Relaxed structures: I4/mmm Pt2Si(101) on P-3m1 Zr5Te6(10-10)

6 cells of Pt2Si(101) on 1 of Zr5Te6(10-10), with [10-1] along [0001]; the film is strained by −0.2% and −0.4% in the plane and +0.4% along its normal. The learned potential PET-MAD placed the film on the substrate, for up to three pairs of terminations. DFT then relaxed up to 6 Å on each side of the interface, with the rest of the substrate held and the rest of the film rigid, and the same atoms of each slab alone.

The interface (48 Pt, 24 Si, 36 Te and 30 Zr atoms), relaxed in r2SCAN+rVV10:
138
Lattice="7.1242 0 0 0 11.7704 0 0 0 46.08" pbc="T T F"
Te 4.979 0.004 6.963
Te 5.096 3.872 7.031
Te 5.085 7.908 7.031
Zr 6.787 1.847 8.266
Zr 6.783 9.93 8.267
Zr 3.619 5.884 8.585
Zr 3.65 2.047 8.739
Zr 3.651 9.735 8.743
Te 1.503 3.982 9.246
Te 1.505 7.797 9.234
Te 1.647 0.005 9.372
Te 5.554 5.887 10.522
Te 5.592 1.894 10.81
Te 5.592 9.874 10.813
Zr 3.54 3.904 11.39
Zr 3.535 7.861 11.389
Zr 3.582 11.769 11.745
Zr 0.035 4.101 12.062
Zr 0.037 7.669 12.059
Te 1.749 1.927 12.816
Te 1.749 9.843 12.816
Te 2.061 5.885 12.926
Te 5.637 0 13.904
Te 5.063 4.001 14.014
Te 5.063 7.769 14.014
Zr 3.562 1.606 15.101
Zr 0 2.383 15.101
Zr 0 5.885 15.101
Zr 0 9.387 15.101
Zr 3.562 10.164 15.101
Te 2.061 4.001 16.189
Te 2.061 7.769 16.189
Te 1.487 0 16.299
Te 5.063 5.885 17.277
Te 5.375 1.927 17.387
Te 5.375 9.843 17.387
Zr 0 4.134 18.134
Zr 0 7.636 18.134
Zr 3.481 0 18.499
Zr 3.562 3.746 18.807
Zr 3.562 8.025 18.807
Te 1.487 1.906 19.599
Te 1.487 9.865 19.599
Te 1.749 5.885 19.672
Te 5.375 0 20.725
Te 5.637 3.98 20.797
Te 5.637 7.791 20.797
Zr 3.531 2.053 21.544
Zr 3.531 9.717 21.544
Zr 3.621 5.885 21.666
Zr 6.949 1.853 22.57
Zr 6.948 9.917 22.571
Te 1.976 0 22.883
Te 1.847 3.956 22.946
Te 1.847 7.814 22.946
Te 4.581 2.011 24.374
Te 4.581 9.758 24.374
Te 4.473 5.885 24.545
Te 0.7 1.852 25.456
Te 0.651 5.885 25.473
Te 0.7 9.917 25.456
Zr 2.688 3.929 25.951
Zr 2.688 7.841 25.951
Zr 5.669 -0.001 26.298
Zr 5.868 3.876 26.392
Zr 5.868 7.893 26.392
Pt 4.44 5.884 27.938
Pt 4.511 1.988 27.983
Pt 4.511 9.78 27.983
Pt 0.89 11.769 28.07
Pt 0.949 3.905 28.218
Pt 0.949 7.862 28.217
Si 3.291 11.769 28.519
Si 6.84 1.939 28.73
Si 6.831 5.884 28.694
Si 6.84 9.828 28.73
Si 3.317 3.921 28.771
Si 3.317 7.847 28.771
Pt 2.184 1.906 29.625
Pt 5.654 3.955 29.624
Pt 5.654 7.812 29.624
Pt 2.184 9.861 29.625
Pt 5.614 11.769 29.599
Pt 2.167 5.884 29.676
Pt 6.892 1.96 31.208
Pt 6.899 5.884 31.232
Pt 6.892 9.808 31.208
Pt 3.348 11.769 31.239
Pt 3.333 3.905 31.254
Pt 3.333 7.862 31.254
Si 2.131 1.944 32.044
Si 2.131 9.823 32.044
Si 5.698 11.769 32.04
Si 5.701 3.922 32.057
Si 2.137 5.884 32.066
Si 5.701 7.846 32.057
Pt 4.497 1.96 32.871
Pt 0.935 3.922 32.871
Pt 4.497 5.884 32.871
Pt 0.935 7.845 32.871
Pt 4.497 9.807 32.871
Pt 0.935 11.769 32.871
Pt 2.021 1.96 34.516
Pt 5.583 3.922 34.516
Pt 2.021 5.883 34.516
Pt 5.583 7.845 34.516
Pt 2.021 9.807 34.516
Pt 5.583 11.769 34.516
Si 0.809 -0.001 35.326
Si 4.371 1.961 35.326
Si 0.809 3.923 35.326
Si 4.371 5.884 35.326
Si 0.809 7.846 35.326
Si 4.371 9.808 35.326
Pt 6.714 1.96 36.16
Pt 3.151 3.922 36.16
Pt 6.714 5.883 36.16
Pt 3.151 7.845 36.16
Pt 6.714 9.807 36.16
Pt 3.151 11.769 36.16
Pt 4.348 1.96 37.738
Pt 0.786 3.922 37.738
Pt 4.348 5.884 37.738
Pt 0.786 7.846 37.738
Pt 4.348 9.807 37.738
Pt 0.786 11.769 37.738
Si 3.194 0.001 38.702
Si 6.756 1.962 38.702
Si 3.194 3.924 38.702
Si 6.756 5.886 38.702
Si 3.194 7.848 38.702
Si 6.756 9.809 38.702
Pt 5.547 -0.001 39.193
Pt 1.985 1.961 39.193
Pt 5.547 3.923 39.193
Pt 1.985 5.885 39.193
Pt 5.547 7.847 39.193
Pt 1.985 9.808 39.193

The slab of P-3m1 Zr5Te6(10-10) alone (36 Te and 30 Zr atoms), relaxed in r2SCAN+rVV10:
66
Lattice="7.1242 0 0 0 11.7704 0 0 0 33.6" pbc="T T F"
Te 4.979 0.004 6.992
Te 5.096 3.872 7.059
Te 5.085 7.908 7.06
Zr 6.787 1.847 8.294
Zr 6.783 9.93 8.295
Zr 3.619 5.884 8.614
Zr 3.65 2.047 8.767
Zr 3.651 9.735 8.772
Te 1.503 3.982 9.275
Te 1.505 7.797 9.263
Te 1.647 0.005 9.4
Te 5.554 5.887 10.551
Te 5.592 1.894 10.839
Te 5.592 9.874 10.842
Zr 3.54 3.904 11.419
Zr 3.535 7.861 11.417
Zr 3.582 11.769 11.774
Zr 0.035 4.101 12.091
Zr 0.037 7.669 12.088
Te 1.749 1.927 12.845
Te 1.749 9.843 12.845
Te 2.061 5.885 12.955
Te 5.637 0 13.932
Te 5.063 4.001 14.042
Te 5.063 7.769 14.042
Zr 3.562 1.606 15.13
Zr 0 2.383 15.13
Zr 0 5.885 15.13
Zr 0 9.387 15.13
Zr 3.562 10.164 15.13
Te 2.061 4.001 16.218
Te 2.061 7.769 16.218
Te 1.487 0 16.328
Te 5.063 5.885 17.305
Te 5.375 1.927 17.415
Te 5.375 9.843 17.415
Zr 0 4.134 18.163
Zr 0 7.636 18.163
Zr 3.481 0 18.528
Zr 3.562 3.746 18.836
Zr 3.562 8.025 18.836
Te 1.487 1.906 19.628
Te 1.487 9.865 19.628
Te 1.749 5.885 19.7
Te 5.375 0 20.753
Te 5.637 3.98 20.826
Te 5.637 7.791 20.826
Zr 3.568 2.162 21.658
Zr 3.568 9.608 21.658
Zr 3.67 5.885 21.981
Zr 7.089 1.709 22.303
Zr 7.089 10.061 22.303
Te 1.627 4.009 22.815
Te 1.627 7.762 22.814
Te 2.145 0 23.082
Te 5.045 1.854 24.384
Te 5.505 5.886 24.353
Te 5.045 9.917 24.384
Zr 0.163 0 25.027
Zr 3.317 4.147 25.03
Zr 3.316 7.624 25.03
Zr 0.102 3.528 25.107
Zr 0.102 8.244 25.107
Te 1.515 5.886 26.476
Te 1.839 1.982 26.588
Te 1.84 9.789 26.588

The strained slab of I4/mmm Pt2Si(101) alone (48 Pt and 24 Si atoms), relaxed in r2SCAN+rVV10:
72
Lattice="7.1242 0 0 0 11.7704 0 0 0 25.6" pbc="T T F"
Pt 4.517 1.957 7.299
Pt 0.955 3.919 7.299
Pt 4.517 5.88 7.299
Pt 0.955 7.842 7.299
Pt 4.517 9.804 7.299
Pt 0.955 11.766 7.299
Si 6.87 1.957 7.809
Si 3.308 3.919 7.809
Si 6.87 5.88 7.809
Si 3.308 7.842 7.809
Si 6.87 9.804 7.809
Si 3.308 11.766 7.809
Pt 2.142 1.957 8.742
Pt 5.704 3.919 8.742
Pt 2.142 5.88 8.742
Pt 5.704 7.842 8.742
Pt 2.142 9.804 8.742
Pt 5.704 11.766 8.742
Pt 6.913 1.957 10.332
Pt 3.351 3.918 10.332
Pt 6.913 5.88 10.332
Pt 3.351 7.842 10.332
Pt 6.913 9.803 10.332
Pt 3.351 11.765 10.332
Si 2.152 1.956 11.161
Si 5.714 3.918 11.161
Si 2.152 5.88 11.161
Si 5.714 7.842 11.161
Si 2.152 9.803 11.161
Si 5.714 11.765 11.161
Pt 4.513 1.956 11.979
Pt 0.951 3.918 11.979
Pt 4.513 5.88 11.979
Pt 0.951 7.842 11.979
Pt 4.513 9.803 11.979
Pt 0.951 11.765 11.979
Pt 2.037 1.956 13.624
Pt 5.599 3.918 13.624
Pt 2.037 5.88 13.624
Pt 5.599 7.841 13.624
Pt 2.037 9.803 13.624
Pt 5.599 11.765 13.624
Si 4.387 1.957 14.434
Si 0.825 3.919 14.434
Si 4.387 5.881 14.434
Si 0.825 7.842 14.434
Si 4.387 9.804 14.434
Si 0.825 11.766 14.434
Pt 6.73 1.956 15.268
Pt 3.168 3.918 15.268
Pt 6.73 5.88 15.268
Pt 3.168 7.841 15.268
Pt 6.73 9.803 15.268
Pt 3.168 11.765 15.268
Pt 4.364 1.957 16.846
Pt 0.802 3.918 16.846
Pt 4.364 5.88 16.846
Pt 0.802 7.842 16.846
Pt 4.364 9.803 16.846
Pt 0.802 11.765 16.846
Si 6.772 1.958 17.81
Si 3.21 3.92 17.81
Si 6.772 5.882 17.81
Si 3.21 7.844 17.81
Si 6.772 9.805 17.81
Si 3.21 11.767 17.81
Pt 2.001 1.957 18.301
Pt 5.564 3.919 18.301
Pt 2.001 5.881 18.301
Pt 5.564 7.843 18.301
Pt 2.001 9.804 18.301
Pt 5.564 11.766 18.301

The interface (48 Pt, 24 Si, 36 Te and 30 Zr atoms), relaxed in r2SCAN+rVV10:
138
Lattice="7.1242 0 0 0 11.7704 0 0 0 46.08" pbc="T T F"
Te 5.349 1.978 6.97
Te 5.558 5.884 7.025
Te 5.346 9.793 6.967
Zr 6.972 0 8.519
Zr 7.024 3.629 8.458
Zr 3.797 4.115 8.542
Zr 3.801 7.654 8.534
Zr 7.021 8.146 8.457
Te 2.051 1.857 9.173
Te 2.055 9.914 9.179
Te 1.643 5.89 9.266
Te 5.013 0.004 10.497
Te 5.498 4.029 10.753
Te 5.492 7.742 10.752
Zr 0.043 1.749 11.303
Zr 0.04 10.019 11.302
Zr 3.457 5.88 11.66
Zr 3.551 2.167 11.896
Zr 3.551 9.607 11.898
Te 1.487 3.98 12.747
Te 1.487 7.791 12.747
Te 1.749 0 12.82
Te 5.637 1.906 13.945
Te 5.375 5.885 13.872
Te 5.637 9.865 13.945
Zr 3.562 3.746 14.737
Zr 3.562 8.025 14.737
Zr 3.643 0 15.045
Zr 0 4.134 15.41
Zr 0 7.636 15.41
Te 1.749 1.927 16.158
Te 1.749 9.843 16.158
Te 2.061 5.885 16.267
Te 5.637 0 17.245
Te 5.063 4.001 17.355
Te 5.063 7.769 17.355
Zr 3.562 1.606 18.443
Zr 0 2.383 18.443
Zr 0 5.885 18.443
Zr 0 9.387 18.443
Zr 3.562 10.164 18.443
Te 2.061 4.001 19.53
Te 2.061 7.769 19.53
Te 1.487 0 19.64
Te 5.063 5.885 20.618
Te 5.375 1.927 20.728
Te 5.375 9.843 20.728
Zr 0.019 4.148 21.543
Zr 0.019 7.623 21.544
Zr 3.45 0 21.713
Zr 3.495 3.635 21.979
Zr 3.495 8.134 21.979
Te 1.49 1.899 22.927
Te 1.491 9.87 22.927
Te 1.856 5.886 22.976
Te 5.458 3.945 24.207
Te 5.455 7.813 24.208
Te 5.34 11.764 24.273
Zr 0.02 1.939 25.727
Zr 0.02 9.818 25.726
Te 2.074 4.011 25.921
Te 2.069 7.746 25.927
Te 2.099 11.765 25.868
Zr 4.296 1.971 26.316
Zr 4.481 5.874 26.325
Zr 4.295 9.782 26.314
Pt 5.56 11.758 27.84
Pt 5.518 3.894 27.931
Pt 5.516 7.852 27.93
Pt 1.942 1.97 27.958
Pt 2.011 5.873 27.953
Pt 1.941 9.773 27.957
Si 6.739 5.873 28.575
Si 6.726 1.941 28.687
Si 6.725 9.804 28.687
Si 3.203 3.913 28.805
Si 3.203 7.832 28.807
Si 3.168 11.757 28.798
Pt 4.376 1.915 29.552
Pt 0.791 3.936 29.576
Pt 4.418 5.872 29.569
Pt 0.791 7.808 29.577
Pt 4.376 9.83 29.552
Pt 0.799 11.756 29.588
Pt 6.788 1.956 31.186
Pt 3.239 3.906 31.22
Pt 6.783 5.871 31.187
Pt 3.239 7.838 31.221
Pt 6.788 9.787 31.187
Pt 3.228 11.757 31.236
Si 4.469 1.944 32.025
Si 0.89 3.914 32.028
Si 4.469 5.871 32.032
Si 0.889 7.829 32.029
Si 4.469 9.8 32.026
Si 0.887 11.757 32.035
Pt 2.126 1.948 32.851
Pt 5.688 3.91 32.851
Pt 2.126 5.871 32.851
Pt 5.688 7.833 32.851
Pt 2.126 9.795 32.851
Pt 5.688 11.757 32.851
Pt 4.602 1.948 34.496
Pt 1.04 3.909 34.496
Pt 4.602 5.871 34.496
Pt 1.04 7.833 34.496
Pt 4.602 9.795 34.496
Pt 1.04 11.756 34.496
Si 2.252 1.949 35.305
Si 5.814 3.91 35.305
Si 2.252 5.872 35.305
Si 5.814 7.834 35.305
Si 2.252 9.796 35.305
Si 5.814 11.757 35.305
Pt 7.034 1.948 36.14
Pt 3.471 3.909 36.14
Pt 7.034 5.871 36.14
Pt 3.471 7.833 36.14
Pt 7.034 9.795 36.14
Pt 3.471 11.756 36.14
Pt 2.275 1.948 37.718
Pt 5.837 3.91 37.718
Pt 2.275 5.872 37.718
Pt 5.837 7.833 37.718
Pt 2.275 9.795 37.718
Pt 5.837 11.757 37.718
Si 6.991 1.95 38.682
Si 3.429 3.912 38.682
Si 6.991 5.873 38.682
Si 3.429 7.835 38.682
Si 6.991 9.797 38.682
Si 3.429 11.759 38.682
Pt 4.638 1.949 39.173
Pt 1.075 3.911 39.173
Pt 4.638 5.872 39.173
Pt 1.075 7.834 39.173
Pt 4.638 9.796 39.173
Pt 1.075 11.758 39.173

The slab of P-3m1 Zr5Te6(10-10) alone (36 Te and 30 Zr atoms), relaxed in r2SCAN+rVV10:
66
Lattice="7.1242 0 0 0 11.7704 0 0 0 33.6" pbc="T T F"
Te 5.349 1.978 6.997
Te 5.346 9.793 6.994
Te 5.558 5.884 7.052
Zr 6.972 0 8.546
Zr 7.024 3.629 8.485
Zr 7.021 8.146 8.484
Zr 3.797 4.115 8.569
Zr 3.801 7.654 8.561
Te 2.051 1.857 9.2
Te 2.055 9.914 9.206
Te 1.643 5.89 9.293
Te 5.013 0.004 10.524
Te 5.498 4.029 10.78
Te 5.492 7.742 10.779
Zr 0.043 1.749 11.331
Zr 0.04 10.019 11.329
Zr 3.457 5.88 11.687
Zr 3.551 2.167 11.923
Zr 3.551 9.607 11.925
Te 1.749 0 12.847
Te 1.487 3.98 12.774
Te 1.487 7.791 12.774
Te 5.375 5.885 13.899
Te 5.637 1.906 13.972
Te 5.637 9.865 13.972
Zr 3.562 3.746 14.764
Zr 3.562 8.025 14.764
Zr 3.643 0 15.072
Zr 0 4.134 15.437
Zr 0 7.636 15.437
Te 1.749 1.927 16.185
Te 1.749 9.843 16.185
Te 2.061 5.885 16.294
Te 5.637 0 17.272
Te 5.063 4.001 17.382
Te 5.063 7.769 17.382
Zr 3.562 1.606 18.47
Zr 0 2.383 18.47
Zr 0 5.885 18.47
Zr 0 9.387 18.47
Zr 3.562 10.164 18.47
Te 2.061 4.001 19.558
Te 2.061 7.769 19.558
Te 1.487 0 19.667
Te 5.063 5.885 20.645
Te 5.375 1.927 20.755
Te 5.375 9.843 20.755
Zr 7.103 4.117 21.472
Zr 7.103 7.654 21.472
Zr 3.559 0 21.877
Zr 3.581 3.902 22.193
Zr 3.581 7.868 22.193
Te 1.525 1.913 22.78
Te 1.525 9.857 22.78
Te 1.591 5.885 23.036
Te 5.494 -0.001 24.288
Te 5.642 3.977 24.282
Te 5.643 7.792 24.283
Zr 3.498 2.07 24.854
Zr 3.498 9.699 24.854
Zr 3.523 5.884 24.958
Zr 0.373 1.877 25.331
Zr 0.373 9.892 25.331
Te 2.13 -0.001 26.636
Te 2.075 3.874 26.567
Te 2.074 7.894 26.566

The interface (48 Pt, 24 Si, 36 Te and 30 Zr atoms), relaxed in r2SCAN+rVV10:
138
Lattice="7.1242 0 0 0 11.7704 0 0 0 46.08" pbc="T T F"
Te 5.378 1.959 6.94
Te 5.381 9.812 6.939
Te 5.219 5.888 7.005
Zr 3.686 3.669 8.343
Zr 3.681 8.107 8.344
Zr 3.761 11.766 8.508
Zr 6.866 4.023 8.593
Zr 6.869 7.748 8.594
Te 1.608 1.855 9.173
Te 1.87 5.887 9.162
Te 1.603 9.92 9.178
Te 5.706 0 10.475
Te 5.052 4.056 10.712
Te 5.051 7.717 10.71
Zr 3.521 1.638 11.473
Zr 3.519 10.129 11.474
Zr 0.013 2.351 11.627
Zr 0.04 5.886 11.648
Zr 0.013 9.416 11.627
Te 2.061 4.001 12.706
Te 2.061 7.769 12.706
Te 1.487 0 12.816
Te 5.063 5.885 13.794
Te 5.375 1.927 13.904
Te 5.375 9.843 13.904
Zr 0 4.134 14.651
Zr 0 7.636 14.651
Zr 3.481 0 15.016
Zr 3.562 3.746 15.324
Zr 3.562 8.025 15.324
Te 1.487 1.906 16.116
Te 1.487 9.865 16.116
Te 1.749 5.885 16.189
Te 5.375 0 17.242
Te 5.637 3.98 17.314
Te 5.637 7.791 17.314
Zr 3.562 2.139 18.106
Zr 3.562 9.631 18.106
Zr 3.643 5.885 18.414
Zr 0 1.751 18.779
Zr 0 10.019 18.779
Te 1.749 3.958 19.527
Te 1.749 7.813 19.527
Te 2.061 0 19.637
Te 5.637 5.885 20.614
Te 5.063 1.884 20.724
Te 5.063 9.886 20.724
Zr 0.027 11.769 21.61
Zr 3.544 4.218 21.705
Zr 3.543 7.553 21.709
Zr 0.057 3.526 21.782
Zr 0.058 8.242 21.779
Te 1.535 5.885 22.918
Te 1.91 1.894 23.12
Te 1.923 9.862 23.112
Te 5.371 3.921 24.13
Te 5.379 7.816 24.134
Te 5.524 11.751 24.182
Zr 3.951 9.818 25.822
Zr 3.992 1.904 25.869
Zr 6.916 2.026 25.861
Te 1.94 4.052 25.92
Te 1.903 7.695 25.945
Zr 6.847 9.719 25.941
Zr 4.334 5.863 26.098
Te 1.829 11.748 26.057
Pt 5.417 3.843 27.783
Pt 5.424 7.855 27.783
Pt 5.437 11.74 27.759
Pt 1.953 5.853 27.929
Pt 1.831 1.92 27.994
Pt 1.853 9.773 27.982
Si 4.253 1.934 28.705
Si 0.602 3.897 28.724
Si 0.612 7.8 28.743
Si 4.27 9.772 28.684
Si 4.269 5.845 28.834
Si 0.595 11.734 28.795
Pt 6.553 1.919 29.54
Pt 6.591 5.848 29.486
Pt 6.566 9.778 29.535
Pt 2.997 3.888 29.584
Pt 3.009 7.813 29.583
Pt 3.052 11.73 29.573
Pt 4.15 1.932 31.183
Pt 0.549 3.887 31.193
Pt 4.143 5.848 31.223
Pt 0.552 7.81 31.198
Pt 4.159 9.764 31.177
Pt 0.584 11.735 31.211
Si 6.462 1.922 32.014
Si 2.894 3.885 32.022
Si 6.466 5.848 32.004
Si 2.898 7.815 32.021
Si 6.463 9.776 32.013
Si 2.918 11.73 32.015
Pt 1.669 1.925 32.843
Pt 5.231 3.887 32.843
Pt 1.669 5.849 32.843
Pt 5.231 7.81 32.843
Pt 1.669 9.772 32.843
Pt 5.231 11.734 32.843
Pt 6.317 1.925 34.487
Pt 2.755 3.887 34.487
Pt 6.317 5.848 34.487
Pt 2.755 7.81 34.487
Pt 6.317 9.772 34.487
Pt 2.755 11.734 34.487
Si 1.543 1.926 35.297
Si 5.105 3.888 35.297
Si 1.543 5.849 35.297
Si 5.105 7.811 35.297
Si 1.543 9.773 35.297
Si 5.105 11.735 35.297
Pt 3.886 1.925 36.131
Pt 0.324 3.887 36.131
Pt 3.886 5.848 36.131
Pt 0.324 7.81 36.131
Pt 3.886 9.772 36.131
Pt 0.324 11.734 36.131
Pt 1.52 1.925 37.709
Pt 5.082 3.887 37.709
Pt 1.52 5.849 37.709
Pt 5.082 7.81 37.709
Pt 1.52 9.772 37.709
Pt 5.082 11.734 37.709
Si 3.928 1.927 38.673
Si 0.366 3.889 38.673
Si 3.928 5.851 38.673
Si 0.366 7.812 38.673
Si 3.928 9.774 38.673
Si 0.366 11.736 38.673
Pt 6.281 1.926 39.164
Pt 2.719 3.888 39.164
Pt 6.281 5.85 39.164
Pt 2.719 7.811 39.164
Pt 6.281 9.773 39.164
Pt 2.719 11.735 39.164

The slab of P-3m1 Zr5Te6(10-10) alone (36 Te and 30 Zr atoms), relaxed in r2SCAN+rVV10:
66
Lattice="7.1242 0 0 0 11.7704 0 0 0 33.6" pbc="T T F"
Te 5.378 1.959 7.018
Te 5.381 9.812 7.018
Te 5.219 5.888 7.084
Zr 3.686 3.669 8.422
Zr 3.681 8.107 8.423
Zr 3.761 11.766 8.587
Zr 6.866 4.023 8.671
Zr 6.869 7.748 8.672
Te 1.87 5.887 9.241
Te 1.608 1.855 9.252
Te 1.603 9.92 9.257
Te 5.706 0 10.554
Te 5.052 4.056 10.791
Te 5.051 7.717 10.789
Zr 3.521 1.638 11.552
Zr 3.519 10.129 11.553
Zr 0.013 2.351 11.705
Zr 0.04 5.886 11.727
Zr 0.013 9.416 11.706
Te 2.061 4.001 12.785
Te 2.061 7.769 12.785
Te 1.487 0 12.895
Te 5.063 5.885 13.873
Te 5.375 1.927 13.982
Te 5.375 9.843 13.982
Zr 0 4.134 14.73
Zr 0 7.636 14.73
Zr 3.481 0 15.095
Zr 3.562 3.746 15.403
Zr 3.562 8.025 15.403
Te 1.487 1.906 16.195
Te 1.487 9.865 16.195
Te 1.749 5.885 16.268
Te 5.375 0 17.32
Te 5.637 3.98 17.393
Te 5.637 7.791 17.393
Zr 3.562 2.139 18.185
Zr 3.562 9.631 18.185
Zr 3.643 5.885 18.493
Zr 0 1.751 18.858
Zr 0 10.019 18.858
Te 1.749 3.958 19.606
Te 1.749 7.813 19.606
Te 2.061 0 19.715
Te 5.637 5.885 20.693
Te 5.063 1.884 20.803
Te 5.063 9.886 20.803
Zr 7.082 0 21.869
Zr 7.107 3.522 21.871
Zr 7.108 8.249 21.871
Zr 3.611 4.263 22.06
Zr 3.611 7.507 22.059
Te 2.074 1.848 22.789
Te 2.075 9.922 22.789
Te 1.41 5.886 22.994
Te 5.2 0.001 24.309
Te 5.587 4.044 24.343
Te 5.587 7.727 24.343
Zr 0.238 1.768 24.901
Zr 0.238 10.004 24.901
Zr 3.364 5.885 24.957
Zr 3.489 2.328 25.113
Zr 3.49 9.445 25.113
Te 2.033 0.001 26.407
Te 1.71 3.92 26.491
Te 1.712 7.853 26.491
